Relaxed structures: F-43m AlSb(110) on F-43m ScPdSb(110)

3 cells of AlSb(110) on 3 of ScPdSb(110), with [1-1-2] along [1-1-2]; the film is strained by +2.6% and +2.6% in the plane and −1.5% along its normal. The learned potential PET-MAD placed the film on the substrate, for up to three pairs of terminations. DFT then relaxed up to 6 Å on each side of the interface, with the rest of the substrate held and the rest of the film rigid, and the same atoms of each slab alone.

The interface (33 Al, 30 Pd, 63 Sb and 30 Sc atoms), relaxed in r2SCAN+rVV10:
156
Lattice="4.4745 6.3279 0 -8.949 6.3279 0 0 0 57.6" pbc="T T F"
Sb -6.704 6.231 6.72
Sb -2.229 6.231 6.72
Sb 2.246 6.231 6.72
Pd 0.005 1.503 6.985
Sc -2.232 3.106 7.005
Pd -4.469 7.831 6.985
Pd 0.005 7.831 6.985
Sc -6.707 9.434 7.005
Sc -2.232 9.434 7.005
Sb -4.473 3.171 9.106
Sb 0.001 3.171 9.106
Pd -2.237 4.744 9.141
Pd 2.237 4.744 9.141
Sc -4.471 6.318 9.079
Sc 0.003 6.318 9.079
Sb -4.473 9.499 9.106
Pd -2.237 11.072 9.141
Sc -4.471 12.646 9.079
Pd 0 1.582 11.347
Sc -2.237 3.164 11.347
Sc 2.237 3.164 11.347
Sb -6.712 6.328 11.347
Sb -2.237 6.328 11.347
Sb 2.237 6.328 11.347
Pd -4.474 7.91 11.347
Pd 0 7.91 11.347
Sc -2.237 9.492 11.347
Sc 0 0 13.584
Sb -4.475 3.164 13.584
Sb 0 3.164 13.584
Pd -6.712 4.746 13.584
Pd -2.237 4.746 13.584
Pd 2.237 4.746 13.584
Sc -4.474 6.328 13.584
Sc 0 6.328 13.584
Sb -4.474 9.492 13.584
Pd 0 1.582 15.821
Sc -2.237 3.164 15.821
Sc 2.237 3.164 15.821
Sb -6.712 6.328 15.821
Sb -2.237 6.328 15.821
Sb 2.237 6.328 15.821
Pd -4.474 7.91 15.821
Pd 0 7.91 15.821
Sc -2.237 9.492 15.821
Sc 0 0 18.058
Sb -4.475 3.164 18.058
Sb 0 3.164 18.058
Pd -6.712 4.746 18.058
Pd -2.237 4.746 18.058
Pd 2.237 4.746 18.058
Sc -4.474 6.328 18.058
Sc 0 6.328 18.058
Sb -4.474 9.492 18.058
Pd 0 1.582 20.296
Sc -2.237 3.164 20.296
Sc 2.237 3.164 20.296
Sb -6.712 6.328 20.296
Sb -2.237 6.328 20.296
Sb 2.237 6.328 20.296
Pd -4.474 7.91 20.296
Pd 0 7.91 20.296
Sc -2.237 9.492 20.296
Sc -0.001 0.007 22.538
Sb -4.473 3.167 22.524
Sb 0.001 3.165 22.532
Pd -2.227 4.746 22.527
Pd 2.244 4.748 22.519
Sc -4.477 6.298 22.495
Sc 0.01 6.335 22.529
Sb -4.477 9.48 22.517
Pd -2.247 11.066 22.528
Sb -2.214 6.347 24.748
Pd -4.487 7.824 24.69
Sc -6.71 9.476 24.735
Pd 0.002 1.604 24.791
Sc -2.246 3.195 24.784
Sb -6.733 6.292 24.774
Sb 2.251 6.331 24.753
Pd 0.03 7.922 24.751
Sc -2.23 9.474 24.76
Sb -4.568 9.427 26.831
Sb 0.049 3.314 26.941
Pd -2.248 4.805 26.972
Pd 2.254 4.857 26.998
Sc -4.52 6.315 26.963
Sc -8.915 6.361 27.01
Sc 0.073 6.463 27.04
Pd -2.256 11.068 26.981
Sb -0.025 9.458 27.083
Al -2.797 3.769 29.212
Al 2.884 5.668 29.228
Sb -2.065 6.538 29.163
Al -3.957 8.524 29.341
Sb -0.696 2.059 29.436
Sb -3.345 11.139 29.475
Al 0.983 2.829 31.414
Sb -4.316 3.378 31.387
Al -0.612 7.078 31.401
Sb -5.648 7.766 31.35
Sb 1.573 5.472 31.509
Al -6.33 5.17 31.567
Al -2.767 3.921 33.528
Sb -0.555 2.335 33.556
Al 3.206 6.053 33.569
Sb -2.079 6.564 33.57
Al -4.224 8.228 33.566
Sb -3.506 10.847 33.574
Al 0.975 2.906 35.702
Sb -4.279 3.421 35.703
Al -6.482 5.015 35.702
Sb 1.687 5.53 35.703
Al -0.516 7.124 35.702
Sb -5.77 7.64 35.703
Sb -0.55 2.366 37.849
Al -2.754 3.96 37.848
Al 3.212 6.069 37.848
Sb -2.042 6.585 37.849
Al -4.245 8.179 37.848
Sb -3.533 10.804 37.849
Al 0.975 2.906 39.994
Sb -4.279 3.421 39.996
Al -6.482 5.015 39.994
Sb 1.687 5.53 39.996
Al -0.516 7.124 39.994
Sb -5.77 7.64 39.996
Sb -0.55 2.366 42.142
Al -2.754 3.96 42.14
Al 3.212 6.069 42.14
Sb -2.042 6.585 42.142
Al -4.245 8.179 42.14
Sb -3.533 10.804 42.142
Al 0.975 2.906 44.287
Sb -4.279 3.421 44.288
Al -6.482 5.015 44.287
Sb 1.687 5.53 44.288
Al -0.516 7.124 44.287
Sb -5.77 7.64 44.288
Sb -0.53 2.371 46.443
Al -2.745 3.961 46.427
Al 3.221 6.071 46.427
Sb -2.021 6.59 46.443
Al -4.236 8.18 46.427
Sb -3.513 10.808 46.443
Sb -4.315 3.401 48.56
Sb 1.651 5.511 48.56
Sb -5.807 7.62 48.56
Al 0.947 2.889 48.654
Al -6.511 4.998 48.654
Al -0.545 7.108 48.654
Al -2.326 4.103 50.152
Al 3.64 6.212 50.152
Al -3.818 8.321 50.152
Sb -0.41 2.406 50.914
Sb -1.901 6.625 50.914
Sb -3.393 10.844 50.914

The strained slab of F-43m AlSb(110) alone (33 Al and 33 Sb atoms), relaxed in r2SCAN+rVV10:
66
Lattice="4.4745 6.3279 0 -8.949 6.3279 0 0 0 35.84" pbc="T T F"
Sb -0.405 2.408 7.004
Sb -1.895 6.628 7.006
Sb -3.387 10.845 7.003
Al -2.323 4.103 7.764
Al 3.642 6.212 7.767
Al -3.814 8.321 7.764
Al 0.946 2.888 9.263
Al -6.511 4.998 9.264
Al -0.544 7.109 9.266
Sb -4.311 3.403 9.359
Sb 1.653 5.51 9.359
Sb -5.804 7.62 9.358
Sb -0.532 2.37 11.472
Al -2.743 3.961 11.49
Al 3.222 6.071 11.489
Sb -2.025 6.589 11.472
Al -4.236 8.181 11.49
Sb -3.515 10.809 11.472
Al 0.973 2.904 13.625
Sb -4.281 3.42 13.626
Al -6.484 5.014 13.625
Sb 1.685 5.529 13.626
Al -0.518 7.123 13.625
Sb -5.772 7.639 13.626
Sb -0.552 2.365 15.772
Al -2.756 3.959 15.771
Al 3.211 6.068 15.771
Sb -2.044 6.584 15.772
Al -4.247 8.178 15.771
Sb -3.535 10.802 15.772
Al 0.973 2.904 17.917
Sb -4.281 3.42 17.919
Al -6.484 5.014 17.917
Sb 1.685 5.529 17.919
Al -0.518 7.123 17.917
Sb -5.772 7.639 17.919
Sb -0.552 2.365 20.065
Al -2.756 3.959 20.064
Al 3.211 6.068 20.064
Sb -2.044 6.584 20.065
Al -4.247 8.178 20.064
Sb -3.535 10.802 20.065
Al 0.973 2.904 22.21
Sb -4.281 3.42 22.211
Al -6.484 5.014 22.21
Sb 1.685 5.529 22.211
Al -0.518 7.123 22.21
Sb -5.772 7.639 22.211
Al -2.747 3.96 24.35
Al 3.219 6.069 24.35
Al -4.238 8.179 24.35
Sb -0.532 2.37 24.366
Sb -2.023 6.589 24.366
Sb -3.515 10.807 24.366
Sb -4.317 3.4 26.483
Sb 1.649 5.509 26.483
Sb -5.809 7.619 26.483
Al 0.945 2.888 26.577
Al -6.513 4.997 26.577
Al -0.547 7.107 26.577
Al -2.328 4.101 28.075
Al 3.638 6.211 28.075
Al -3.82 8.32 28.075
Sb -0.412 2.405 28.837
Sb -1.903 6.624 28.837
Sb -3.395 10.842 28.837
